Relaxed structures: P63/mmc Na3As(10-11) on I-42d CuGaS2(103)

2 cells of Na3As(10-11) on 2 of CuGaS2(103), with [1-210] along [3-1-1]; the film is strained by +3.7% and −2.0% in the plane and −0.3% along its normal. The learned potential PET-MAD placed the film on the substrate, for up to three pairs of terminations. DFT then relaxed up to 6 Å on each side of the interface, with the rest of the substrate held and the rest of the film rigid, and the same atoms of each slab alone.

The interface (24 As, 32 Cu, 32 Ga, 72 Na and 64 S atoms), relaxed in r2SCAN+rVV10:
224
Lattice="2.6528 9.5236 0 -10.611 0 0 0 0 60.48" pbc="T T F"
S -6.935 8.848 7.458
S -1.63 8.848 7.458
Cu -8.079 0.661 8.085
Cu -2.773 0.661 8.085
S -6.723 5.256 8.076
S -1.418 5.256 8.076
Cu -5.733 7.234 8.479
Cu -0.427 7.234 8.479
S -6.577 1.616 9.245
S -1.271 1.616 9.245
Ga -5.716 3.707 9.162
Ga -0.41 3.707 9.162
Ga -7.889 9.225 9.435
Ga -2.584 9.225 9.435
S -3.973 7.414 9.866
S 1.332 7.414 9.866
Cu -7.764 5.596 10.072
Cu -2.459 5.596 10.072
S -9.286 3.845 10.602
S -3.98 3.845 10.602
Cu -8.031 1.969 11.003
Cu -2.725 1.969 11.003
S -9.305 0.111 11.351
S -4 0.111 11.351
Ga -5.286 7.828 11.688
Ga 0.02 7.828 11.688
S -6.65 6.007 12.051
S -1.345 6.007 12.051
Ga -5.303 4.203 12.456
Ga 0.003 4.203 12.456
S -6.632 2.358 12.798
S -1.326 2.358 12.798
Cu -5.306 0.533 13.164
Cu 0 0.533 13.164
S -3.977 8.23 13.528
S 1.329 8.23 13.528
Cu -7.958 6.403 13.893
Cu -2.653 6.403 13.893
S -9.285 4.579 14.258
S -3.979 4.579 14.258
Ga -7.958 2.75 14.621
Ga -2.653 2.75 14.621
S -9.287 0.923 14.985
S -3.982 0.923 14.985
Ga -5.306 8.62 15.35
Ga 0 8.62 15.35
S -6.632 6.791 15.713
S -1.326 6.791 15.713
Cu -5.305 4.967 16.078
Cu 0 4.967 16.078
S -6.629 3.14 16.443
S -1.324 3.14 16.443
Cu -5.306 1.313 16.807
Cu 0 1.313 16.807
S -3.979 9.012 17.173
S 1.326 9.012 17.173
Ga -7.958 7.183 17.535
Ga -2.653 7.183 17.535
S -3.982 5.357 17.9
S 1.324 5.357 17.9
Ga -7.958 3.53 18.264
Ga -2.653 3.53 18.264
S -9.285 1.701 18.627
S -3.979 1.701 18.627
Cu -5.306 9.4 18.993
Cu 0 9.4 18.993
S -6.629 7.573 19.357
S -1.324 7.573 19.357
Cu -5.306 5.747 19.721
Cu 0 5.747 19.721
S -6.632 3.922 20.087
S -1.326 3.922 20.087
Ga -5.306 2.093 20.45
Ga 0 2.093 20.45
S -6.634 0.267 20.814
S -1.329 0.267 20.814
Ga -7.958 7.963 21.178
Ga -2.653 7.963 21.178
S -3.979 6.135 21.541
S 1.326 6.135 21.541
Cu -7.958 4.31 21.907
Cu -2.653 4.31 21.907
S -9.282 2.483 22.271
S -3.977 2.483 22.271
Cu -7.958 0.657 22.635
Cu -2.653 0.657 22.635
S -6.632 8.356 23.001
S -1.326 8.356 23.001
Ga -5.306 6.527 23.364
Ga 0 6.527 23.364
S -6.634 4.7 23.728
S -1.329 4.7 23.728
Ga -5.306 2.873 24.092
Ga 0 2.873 24.092
S -6.632 1.045 24.455
S -1.326 1.045 24.455
Cu -7.976 8.74 24.802
Cu -2.672 8.755 24.768
S -3.898 6.883 25.131
S 1.31 6.919 25.184
Cu -7.94 5.092 25.629
Cu -2.606 5.057 25.607
S -9.273 3.215 25.927
S -3.967 3.254 25.905
Ga -2.629 1.457 26.32
Ga -7.884 1.415 26.36
S -6.529 9.066 26.537
S -1.401 9.193 26.587
Ga -0.143 7.378 26.942
Ga -5.152 7.293 26.97
S -6.384 5.352 27.33
S -1.326 5.503 27.448
Cu 0.047 3.71 27.791
Cu -5.165 3.465 27.858
Ga -8.489 5.549 28.044
S -1.319 1.814 28.138
Cu -10.579 0.01 28.235
S -6.675 1.809 28.248
Cu -2.838 9.385 28.378
S 1.435 7.618 28.583
S -3.982 7.462 28.893
S -3.712 3.874 29.547
S -9.143 4.133 29.611
Ga -2.322 5.815 29.578
Na -6.605 7.357 29.957
Ga -2.666 1.759 30.144
S -4.188 0.095 30.171
S -9.547 0.473 30.173
Ga -8.11 2.135 30.226
Na -5.28 2.371 31.019
Na 0.672 8.229 31.1
Na -0.389 3.395 31.298
Na -4.39 8.974 31.28
Na -4.548 5.492 31.552
As -1.486 6.149 31.821
Na -8.372 5.261 32.197
As -2.076 1.482 32.479
As -7.517 2.407 32.616
Na -10.044 0.433 32.789
As -6.294 7.207 32.876
Na -1.48 8.896 32.924
Na -2.373 3.996 33.539
Na -4.94 2.045 34.197
Na -3.744 6.754 34.238
Na -7.731 -0.001 34.707
Na -6.43 4.899 34.714
Na -9.277 2.976 35.066
Na -0.718 6.287 35.153
Na -7.864 7.7 35.183
Na -2.198 1.232 35.335
As -2.268 8.907 35.849
As -3.687 4.148 36.023
As -10.258 0.686 36.654
As -8.932 5.448 36.654
Na -4.927 1.923 37.284
Na -0.972 3.518 37.284
Na -3.6 6.685 37.284
Na 0.354 8.28 37.284
Na -7.589 0.019 37.931
Na -6.263 4.781 37.931
Na -8.862 2.876 38.587
Na -7.536 7.637 38.587
Na -0.912 0.975 39.236
Na -3.54 4.142 39.234
Na 0.414 5.737 39.236
Na -2.214 8.903 39.234
As -6.196 2.211 39.865
As -4.869 6.973 39.865
As -0.885 3.522 40.545
As 0.442 8.284 40.545
Na -3.536 1.592 41.175
Na -6.164 4.759 41.175
Na -2.21 6.354 41.175
Na -4.838 9.52 41.175
Na -8.826 2.855 41.822
Na -7.5 7.617 41.822
Na -0.815 0.95 42.478
Na 0.511 5.711 42.478
Na -6.104 2.216 43.125
Na -2.15 3.811 43.127
Na -4.778 6.978 43.125
Na -0.823 8.572 43.127
As -8.76 0.285 43.756
As -7.433 5.047 43.756
As -3.449 1.596 44.436
As -2.122 6.358 44.436
Na -8.728 2.833 45.066
Na -4.774 4.428 45.066
Na -7.402 7.594 45.066
Na -3.448 9.19 45.066
Na -0.779 0.929 45.713
Na 0.547 5.691 45.713
Na -2.053 3.785 46.369
Na -0.726 8.547 46.369
Na -8.668 0.29 47.016
Na -4.713 1.885 47.018
Na -7.342 5.052 47.016
Na -3.387 6.647 47.018
As 0.614 3.121 47.647
As 1.94 7.883 47.647
As -4.686 4.432 48.327
As -3.36 9.194 48.327
Na -7.386 2.49 48.949
Na -6.059 7.252 48.949
Na -0.757 0.937 48.966
Na 0.569 5.699 48.966
Na -2.141 3.781 49.804
Na -0.815 8.543 49.804
Na -4.7 1.875 50.077
Na -3.374 6.637 50.077
Na 0.787 3.163 50.777
Na 2.113 7.925 50.777
Na -5.881 4.7 50.932
Na -4.554 9.462 50.932
As -2.153 1.232 51.625
As -0.827 5.994 51.625
As -7.355 2.528 52.06
As -6.029 7.29 52.06
Na -9.274 0.462 53.049
Na -1.304 3.56 53.048
Na -7.947 5.224 53.049
Na 0.023 8.322 53.048
Na -4.792 1.909 53.128
Na -3.465 6.671 53.128

The strained slab of P63/mmc Na3As(10-11) alone (24 As and 72 Na atoms), relaxed in r2SCAN+rVV10:
96
Lattice="2.6528 9.5236 0 -10.611 0 0 0 0 35.84" pbc="T T F"
Na -4.918 1.89 6.941
Na -8.347 0.216 7.021
Na -7.041 4.989 7.008
Na -3.596 6.629 6.952
Na 0.873 8.106 7.019
Na -0.359 3.322 7.098
As -2.363 1.28 8.012
As -1.031 6.04 8.013
As -7.548 2.564 8.423
As -6.227 7.318 8.443
Na -2.487 3.865 9.157
Na -1.163 8.625 9.164
Na 0.113 0.565 9.252
Na 1.479 5.456 9.262
Na -4.993 1.917 9.978
Na -3.674 6.691 9.988
Na -7.549 0.029 10.275
Na -6.214 4.76 10.256
Na -2.304 1.312 11.124
Na -8.942 2.867 11.066
Na -0.982 6.069 11.125
Na -7.542 7.607 11.129
As -3.687 4.132 11.782
As -2.365 8.895 11.785
As -10.296 0.677 12.419
As -8.97 5.439 12.419
Na -4.965 1.913 13.049
Na -1.01 3.509 13.048
Na -3.638 6.675 13.049
Na 0.316 8.27 13.048
Na -7.627 0.01 13.696
Na -6.301 4.771 13.696
Na -8.9 2.866 14.352
Na -7.574 7.628 14.352
Na -0.95 0.965 15.001
Na -3.579 4.132 14.999
Na 0.376 5.727 15.001
Na -2.252 8.894 14.999
As -6.234 2.201 15.63
As -4.907 6.963 15.63
As -0.923 3.513 16.31
As 0.404 8.274 16.31
Na -3.574 1.583 16.939
Na -6.202 4.749 16.94
Na -2.248 6.344 16.939
Na -4.876 9.511 16.94
Na -8.865 2.845 17.587
Na -7.538 7.607 17.587
Na -0.853 0.94 18.243
Na 0.473 5.702 18.243
Na -6.143 2.206 18.89
Na -2.188 3.801 18.892
Na -4.816 6.968 18.89
Na -0.861 8.563 18.892
As -8.798 0.276 19.521
As -7.471 5.037 19.521
As -3.487 1.586 20.201
As -2.16 6.348 20.201
Na -8.766 2.823 20.831
Na -4.812 4.418 20.831
Na -7.44 7.585 20.831
Na -3.486 9.18 20.831
Na -0.818 0.919 21.478
Na 0.509 5.681 21.478
Na -2.091 3.776 22.134
Na -0.764 8.538 22.134
Na -8.707 0.28 22.781
Na -4.752 1.875 22.783
Na -7.38 5.042 22.781
Na -3.425 6.637 22.783
As 0.576 3.111 23.412
As 1.902 7.873 23.412
As -4.724 4.422 24.092
As -3.398 9.184 24.092
Na -0.795 0.928 24.731
Na -7.424 2.48 24.714
Na 0.531 5.689 24.731
Na -6.097 7.242 24.714
Na -2.179 3.772 25.569
Na -0.853 8.533 25.569
Na -4.739 1.865 25.842
Na -3.412 6.627 25.842
Na 0.749 3.153 26.542
Na 2.075 7.915 26.542
Na -5.919 4.691 26.697
Na -4.592 9.453 26.697
As -2.191 1.223 27.389
As -0.865 5.984 27.389
As -7.394 2.518 27.825
As -6.067 7.28 27.825
Na -9.312 0.453 28.813
Na -1.342 3.551 28.812
Na -7.986 5.215 28.813
Na -0.015 8.313 28.812
Na -4.83 1.9 28.892
Na -3.503 6.662 28.892

The interface (24 As, 32 Cu, 32 Ga, 72 Na and 64 S atoms), relaxed in r2SCAN+rVV10:
224
Lattice="2.6528 9.5236 0 -10.611 0 0 0 0 60.48" pbc="T T F"
S -6.935 8.848 7.127
S -1.63 8.848 7.127
S -6.723 5.256 7.745
S -1.418 5.256 7.745
Cu -8.079 0.661 7.754
Cu -2.773 0.661 7.754
Cu -5.733 7.234 8.147
Cu -0.427 7.234 8.147
Ga -5.716 3.707 8.831
Ga -0.41 3.707 8.831
S -6.577 1.616 8.913
S -1.271 1.616 8.913
Ga -7.889 9.225 9.103
Ga -2.584 9.225 9.103
S -3.973 7.414 9.534
S 1.332 7.414 9.534
Cu -7.764 5.596 9.74
Cu -2.459 5.596 9.74
S -9.286 3.845 10.271
S -3.98 3.845 10.271
Cu -8.031 1.969 10.672
Cu -2.725 1.969 10.672
S -9.305 0.111 11.019
S -4 0.111 11.019
Ga -5.286 7.828 11.357
Ga 0.02 7.828 11.357
S -6.65 6.007 11.719
S -1.345 6.007 11.719
Ga -5.303 4.203 12.124
Ga 0.003 4.203 12.124
S -6.632 2.358 12.467
S -1.326 2.358 12.467
Cu -5.306 0.533 12.833
Cu 0 0.533 12.833
S -3.977 8.23 13.197
S 1.329 8.23 13.197
Cu -7.958 6.403 13.561
Cu -2.653 6.403 13.561
S -9.285 4.579 13.927
S -3.979 4.579 13.927
Ga -7.958 2.75 14.29
Ga -2.653 2.75 14.29
S -9.287 0.923 14.654
S -3.982 0.923 14.654
Ga -5.306 8.62 15.018
Ga 0 8.62 15.018
S -6.632 6.791 15.381
S -1.326 6.791 15.381
Cu -5.305 4.967 15.747
Cu 0 4.967 15.747
S -6.629 3.14 16.111
S -1.324 3.14 16.111
Cu -5.306 1.313 16.475
Cu 0 1.313 16.475
S -3.979 9.012 16.841
S 1.326 9.012 16.841
Ga -7.958 7.183 17.204
Ga -2.653 7.183 17.204
S -3.982 5.357 17.568
S 1.324 5.357 17.568
Ga -7.958 3.53 17.933
Ga -2.653 3.53 17.933
S -9.285 1.701 18.295
S -3.979 1.701 18.295
Cu -5.306 9.4 18.661
Cu 0 9.4 18.661
S -6.629 7.573 19.025
S -1.324 7.573 19.025
Cu -5.306 5.747 19.39
Cu 0 5.747 19.39
S -6.632 3.922 19.755
S -1.326 3.922 19.755
Ga -5.306 2.093 20.118
Ga 0 2.093 20.118
S -6.634 0.267 20.482
S -1.329 0.267 20.482
Ga -7.958 7.963 20.847
Ga -2.653 7.963 20.847
S -3.979 6.135 21.21
S 1.326 6.135 21.21
Cu -7.958 4.31 21.575
Cu -2.653 4.31 21.575
S -9.282 2.483 21.94
S -3.977 2.483 21.94
Cu -7.958 0.657 22.304
Cu -2.653 0.657 22.304
S -6.632 8.356 22.669
S -1.326 8.356 22.669
Ga -5.306 6.527 23.032
Ga 0 6.527 23.032
S -6.634 4.7 23.397
S -1.329 4.7 23.397
Ga -5.306 2.873 23.761
Ga 0 2.873 23.761
S -6.632 1.045 24.124
S -1.326 1.045 24.124
Cu -2.671 8.741 24.471
Cu -7.952 8.766 24.474
S 1.374 6.908 24.81
S -3.983 6.914 24.853
Cu -7.934 5.076 25.243
Cu -2.638 5.1 25.334
S -9.258 3.249 25.558
S -3.946 3.217 25.584
Ga -2.625 1.38 25.994
Ga -7.857 1.486 26.044
S -1.348 9.099 26.289
S -6.617 9.209 26.256
Ga 0.072 7.343 26.616
Ga -5.411 7.359 26.63
S -6.612 5.468 27.029
S -1.168 5.402 27.091
Cu 0.056 3.457 27.395
Cu -5.172 3.745 27.509
S -1.328 1.717 27.833
S -6.568 1.906 27.871
Ga -3.303 5.457 27.904
Cu -2.681 9.519 28.094
Cu -7.803 9.514 28.184
S -3.964 7.547 28.389
S 1.406 7.678 28.396
S -9.228 3.981 29.133
Ga -7.851 5.867 29.085
S -3.808 3.862 29.4
Na -0.948 7.383 29.726
S -9.093 0.354 29.922
Ga -2.486 1.605 29.859
Ga -7.894 2.252 29.94
S -4.314 0.342 30.106
Na -1.186 4.346 30.092
Na -5.608 5.364 30.941
Na -4.149 8.867 30.869
Na 2.18 8.306 31.061
Na 0.87 3.776 31.832
As -1.448 1.85 31.971
Na -4.425 2.338 32.012
As -7.126 2.835 32.246
As -0.259 6.355 32.257
Na -9.373 0.734 32.673
Na -0.53 9.112 32.846
As -5.594 7.467 32.896
Na -8.141 6 33.241
Na -1.912 4.295 33.306
Na -2.879 7.08 33.807
Na -6.737 0.477 34.343
Na -5.436 4.91 34.459
Na -8.482 3.257 34.997
Na -1.814 1.636 35.054
Na -0.211 6.501 35.167
Na -6.871 8.039 35.28
As -1.579 9.236 35.768
As -2.917 4.5 35.926
As -9.583 1.049 36.452
As -8.257 5.811 36.452
Na -4.252 2.286 37.082
Na -0.297 3.881 37.081
Na -2.925 7.048 37.082
Na 1.029 8.643 37.081
Na -6.914 0.382 37.729
Na -5.588 5.144 37.729
Na -8.187 3.239 38.385
Na -6.861 8 38.385
Na -0.237 1.338 39.034
Na -2.866 4.505 39.032
Na 1.089 6.1 39.034
Na -1.539 9.267 39.032
As -5.521 2.574 39.663
As -4.194 7.336 39.663
As -0.21 3.885 40.343
As 1.117 8.647 40.343
Na -6.816 0.36 40.973
Na -2.861 1.955 40.973
Na -5.489 5.122 40.973
Na -1.535 6.717 40.973
Na -8.152 3.218 41.62
Na -6.825 7.98 41.62
Na -0.14 1.313 42.276
Na 1.186 6.074 42.276
Na -5.429 2.579 42.923
Na -1.475 4.174 42.925
Na -4.103 7.341 42.923
Na -0.148 8.936 42.925
As -8.085 0.648 43.554
As -6.758 5.41 43.554
As -2.774 1.959 44.234
As -1.447 6.721 44.234
Na -5.425 0.029 44.864
Na -8.053 3.196 44.864
Na -4.099 4.791 44.864
Na -6.727 7.957 44.864
Na -0.104 1.292 45.511
Na 1.222 6.054 45.511
Na -1.378 4.149 46.167
Na -0.051 8.91 46.167
Na -7.993 0.653 46.814
Na -4.038 2.248 46.816
Na -6.667 5.415 46.814
Na -2.712 7.01 46.816
As -9.322 3.484 47.445
As -7.996 8.246 47.445
As -5.338 0.033 48.125
As -4.011 4.795 48.125
Na -6.55 2.845 48.618
Na -5.223 7.607 48.618
Na -0.113 1.304 48.67
Na 1.213 6.066 48.67
Na -1.477 4.188 49.472
Na -0.151 8.95 49.472
Na -6.974 0.448 50.456
Na -4.06 2.299 50.542
Na -9.242 3.49 50.532
Na -5.648 5.21 50.456
Na -2.734 7.061 50.542
Na -7.915 8.252 50.532
As -1.264 1.621 51.281
As 0.063 6.383 51.281
As -6.714 2.928 52.057
As -5.388 7.689 52.057
Na -9.386 0.935 52.637
Na -8.059 5.697 52.637
Na -0.993 4.118 52.686
Na 0.333 8.879 52.686
Na -6.397 0.295 53.386
Na -5.07 5.057 53.386

The strained slab of P63/mmc Na3As(10-11) alone (24 As and 72 Na atoms), relaxed in r2SCAN+rVV10:
96
Lattice="2.6528 9.5236 0 -10.611 0 0 0 0 36" pbc="T T F"
Na -1.807 4.192 6.556
Na -0.495 8.961 6.57
Na -7.262 0.426 7.292
Na -5.934 5.191 7.277
Na -8.112 8.36 7.335
Na -9.444 3.572 7.366
As -1.505 1.57 7.906
As -0.195 6.333 7.914
As -6.944 2.911 8.7
As -5.639 7.671 8.7
Na -4.166 2.201 9.396
Na -2.84 6.994 9.402
Na -9.619 1 9.465
Na -1.275 4.058 9.507
Na -8.281 5.803 9.452
Na 0.074 8.816 9.512
Na -6.724 0.349 10.483
Na -5.397 5.082 10.47
Na -8.164 3.227 11.291
Na -0.407 6.429 11.35
Na -6.796 7.97 11.317
Na -1.727 1.671 11.365
As -2.872 4.478 11.867
As -1.545 9.239 11.858
As -9.591 1.049 12.51
As -8.264 5.811 12.51
Na -4.26 2.286 13.14
Na -0.305 3.881 13.139
Na -2.933 7.048 13.14
Na 1.021 8.643 13.139
Na -6.922 0.382 13.787
Na -5.595 5.144 13.787
Na -8.195 3.239 14.443
Na -6.869 8.001 14.443
Na -0.245 1.338 15.092
Na -2.873 4.505 15.09
Na 1.081 6.1 15.092
Na -1.547 9.267 15.09
As -5.529 2.574 15.721
As -4.202 7.336 15.721
As -0.217 3.885 16.401
As 1.109 8.647 16.401
Na -6.823 0.36 17.031
Na -2.869 1.955 17.03
Na -5.497 5.122 17.031
Na -1.543 6.717 17.03
Na -8.159 3.218 17.678
Na -6.833 7.98 17.678
Na -0.148 1.313 18.334
Na 1.179 6.075 18.334
Na -5.437 2.579 18.981
Na -1.482 4.174 18.983
Na -4.111 7.341 18.981
Na -0.156 8.936 18.983
As -8.092 0.648 19.612
As -6.766 5.41 19.612
As -2.781 1.959 20.292
As -1.455 6.721 20.292
Na -5.433 0.029 20.921
Na -8.061 3.196 20.922
Na -4.107 4.791 20.921
Na -6.735 7.958 20.922
Na -0.112 1.292 21.569
Na 1.214 6.054 21.569
Na -1.385 4.149 22.225
Na -0.059 8.911 22.225
Na -8.001 0.653 22.872
Na -4.046 2.248 22.874
Na -6.675 5.415 22.872
Na -2.72 7.01 22.874
As -9.33 3.484 23.503
As -8.004 8.246 23.503
As -5.345 0.033 24.183
As -4.019 4.795 24.183
Na -0.121 1.304 24.728
Na -6.558 2.845 24.675
Na 1.205 6.066 24.728
Na -5.231 7.607 24.675
Na -1.485 4.188 25.529
Na -0.159 8.95 25.529
Na -6.982 0.448 26.513
Na -5.656 5.21 26.513
Na -4.068 2.299 26.6
Na -9.25 3.49 26.59
Na -2.742 7.061 26.6
Na -7.923 8.252 26.59
As -1.272 1.621 27.339
As 0.055 6.383 27.339
As -6.722 2.928 28.115
As -5.396 7.69 28.115
Na -9.393 0.935 28.695
Na -1.001 4.118 28.744
Na -8.067 5.697 28.695
Na 0.325 8.88 28.744
Na -6.405 0.295 29.444
Na -5.078 5.057 29.444

The interface (24 As, 32 Cu, 32 Ga, 72 Na and 64 S atoms), relaxed in r2SCAN+rVV10:
224
Lattice="2.6528 9.5236 0 -10.611 0 0 0 0 60.48" pbc="T T F"
S -6.769 0.803 7.212
S -1.463 0.803 7.212
S -3.984 6.67 8.031
S 1.322 6.67 8.031
Ga -3.12 8.774 8.226
Ga 2.185 8.774 8.226
S -9.267 3.039 8.937
S -3.961 3.039 8.937
Ga -8.309 5.022 9.133
Ga -3.004 5.022 9.133
Cu -7.781 1.152 9.178
Cu -2.476 1.152 9.178
S -6.655 8.917 9.663
S -1.349 8.917 9.663
Cu -5.209 7.101 9.937
Cu 0.097 7.101 9.937
S -6.535 5.278 10.456
S -1.229 5.278 10.456
Ga -5.304 3.321 10.737
Ga 0.002 3.321 10.737
S -6.664 1.549 11.144
S -1.358 1.549 11.144
Ga -7.932 9.28 11.515
Ga -2.627 9.28 11.515
S -3.982 7.458 11.857
S 1.323 7.458 11.857
Cu -7.978 5.607 12.21
Cu -2.672 5.607 12.21
S -9.297 3.783 12.593
S -3.991 3.783 12.593
Cu -7.958 1.97 12.968
Cu -2.653 1.97 12.968
S -9.285 0.145 13.334
S -3.979 0.145 13.334
Ga -5.306 7.84 13.697
Ga 0 7.84 13.697
S -6.634 6.013 14.061
S -1.329 6.013 14.061
Ga -5.306 4.187 14.425
Ga 0 4.187 14.425
S -6.632 2.358 14.788
S -1.326 2.358 14.788
Cu -5.306 0.533 15.154
Cu 0 0.533 15.154
S -3.977 8.23 15.518
S 1.329 8.23 15.518
Cu -7.958 6.403 15.883
Cu -2.653 6.403 15.883
S -9.285 4.579 16.248
S -3.979 4.579 16.248
Ga -7.958 2.75 16.611
Ga -2.653 2.75 16.611
S -9.287 0.923 16.975
S -3.982 0.923 16.975
Ga -5.306 8.62 17.34
Ga 0 8.62 17.34
S -6.632 6.791 17.703
S -1.326 6.791 17.703
Cu -5.305 4.967 18.068
Cu 0 4.967 18.068
S -6.629 3.14 18.432
S -1.324 3.14 18.432
Cu -5.306 1.313 18.797
Cu 0 1.313 18.797
S -3.979 9.012 19.162
S 1.326 9.012 19.162
Ga -7.958 7.183 19.525
Ga -2.653 7.183 19.525
S -3.982 5.357 19.89
S 1.324 5.357 19.89
Ga -7.958 3.53 20.254
Ga -2.653 3.53 20.254
S -9.285 1.701 20.617
S -3.979 1.701 20.617
Cu -5.306 9.4 20.982
Cu 0 9.4 20.982
S -6.629 7.573 21.347
S -1.324 7.573 21.347
Cu -5.306 5.747 21.711
Cu 0 5.747 21.711
S -6.632 3.922 22.077
S -1.326 3.922 22.077
Ga -5.306 2.093 22.439
Ga 0 2.093 22.439
S -6.634 0.267 22.804
S -1.329 0.267 22.804
Ga -7.958 7.963 23.168
Ga -2.653 7.963 23.168
S -3.979 6.135 23.531
S 1.326 6.135 23.531
Cu -7.958 4.31 23.897
Cu -2.653 4.31 23.897
S -9.282 2.483 24.261
S -3.977 2.483 24.261
Cu -7.958 0.657 24.625
Cu -2.653 0.657 24.625
S -1.324 8.346 24.992
S -6.624 8.361 24.996
Ga -5.319 6.504 25.302
Ga 0.029 6.525 25.379
S -6.672 4.707 25.741
S -1.317 4.713 25.735
Ga -5.285 2.915 26.079
Ga 0.021 2.883 26.15
S -1.315 1.024 26.435
S -6.629 1.088 26.38
Cu -2.749 8.732 26.73
Cu -7.875 8.732 26.906
S -4.031 6.901 27.155
S 1.358 6.924 27.2
Cu -7.821 5.136 27.702
Cu -2.455 5.18 27.679
S -3.886 3.35 27.846
S -9.3 3.275 28.052
Ga -2.754 1.379 28.209
Ga -7.853 1.496 28.252
Ga -5.908 7.267 28.356
S -1.557 9.147 28.594
S -6.675 9.297 28.777
Ga 0.058 7.552 29.035
Cu -5.587 3.646 29.258
S -1.247 5.731 29.511
S -6.553 5.593 29.636
S -6.583 1.811 30.042
S -1.592 1.487 30.104
Cu 0.407 2.639 30.105
Cu -2.897 9.282 30.466
Na -9.116 5.284 30.597
Cu 1.363 8.864 30.644
Na -3.804 6.134 30.684
Na -1.77 3.911 31.436
Na -4.072 1.744 31.512
Na -8.566 0.404 31.584
Na -1.026 7.312 31.776
As 0.836 3.057 32.408
Na -6.91 3.174 32.415
As 1.882 7.683 32.47
As -3.293 8.744 32.701
Na -5.923 6.746 32.827
As -4.25 4.228 32.988
Na -0.921 0.953 33.212
Na 1.039 5.415 33.887
Na -1.791 3.696 34.491
Na -0.575 8.41 34.46
Na -3.248 6.469 34.72
Na -4.644 1.84 34.806
Na -4.675 9.428 35.233
Na -9.558 2.721 35.348
Na -5.838 4.618 35.453
Na -8.273 7.912 35.514
As -1.777 1.053 36.099
As -0.494 5.858 36.224
As -7.074 2.38 36.848
As -5.747 7.142 36.848
Na -9.726 0.45 37.478
Na -1.742 3.616 37.478
Na -8.399 5.212 37.478
Na -0.416 8.378 37.478
Na -4.405 1.713 38.125
Na -3.078 6.475 38.125
Na -5.678 4.569 38.781
Na -4.351 9.331 38.781
Na -1.683 1.074 39.428
Na -8.339 2.669 39.43
Na -0.356 5.835 39.428
Na -7.012 7.43 39.43
As -3.011 3.905 40.059
As -1.685 8.666 40.059
As -9.638 0.454 40.739
As -8.311 5.216 40.739
Na -4.306 1.691 41.369
Na -0.352 3.286 41.369
Na -2.98 6.452 41.369
Na 0.974 8.047 41.369
Na -5.642 4.549 42.016
Na -4.316 9.31 42.016
Na -8.242 2.643 42.672
Na -6.915 7.405 42.672
Na -0.292 0.743 43.321
Na -2.92 3.909 43.319
Na 1.035 5.505 43.321
Na -1.594 8.671 43.319
As -5.575 1.979 43.95
As -4.249 6.74 43.95
As -0.264 3.29 44.631
As 1.062 8.052 44.631
Na -2.916 1.36 45.26
Na -5.544 4.526 45.26
Na -1.59 6.122 45.26
Na -4.218 9.288 45.26
Na -8.206 2.623 45.907
Na -6.88 7.384 45.907
Na -0.195 0.717 46.563
Na 1.132 5.479 46.563
Na -5.484 1.984 47.211
Na -1.529 3.578 47.212
Na -4.158 6.745 47.211
Na -0.203 8.34 47.212
As -8.139 0.053 47.841
As -6.813 4.815 47.841
As -2.828 1.364 48.522
As -1.502 6.126 48.522
Na -4.201 4.184 49.143
Na -2.875 8.945 49.143
Na -8.184 2.631 49.16
Na -6.857 7.393 49.16
Na -0.283 0.713 49.998
Na 1.043 5.475 49.998
Na -1.516 3.569 50.271
Na -0.19 8.331 50.271
Na -7.966 0.095 50.971
Na -6.64 4.856 50.971
Na -4.023 1.632 51.126
Na -2.696 6.394 51.126
As -9.58 2.926 51.819
As -8.253 7.688 51.819
As -4.171 4.221 52.254
As -2.845 8.983 52.254
Na -10.057 0.492 53.242
Na -6.09 2.156 53.243
Na -8.73 5.254 53.242
Na -4.763 6.918 53.243
Na -1.607 3.603 53.322
Na -0.281 8.365 53.322
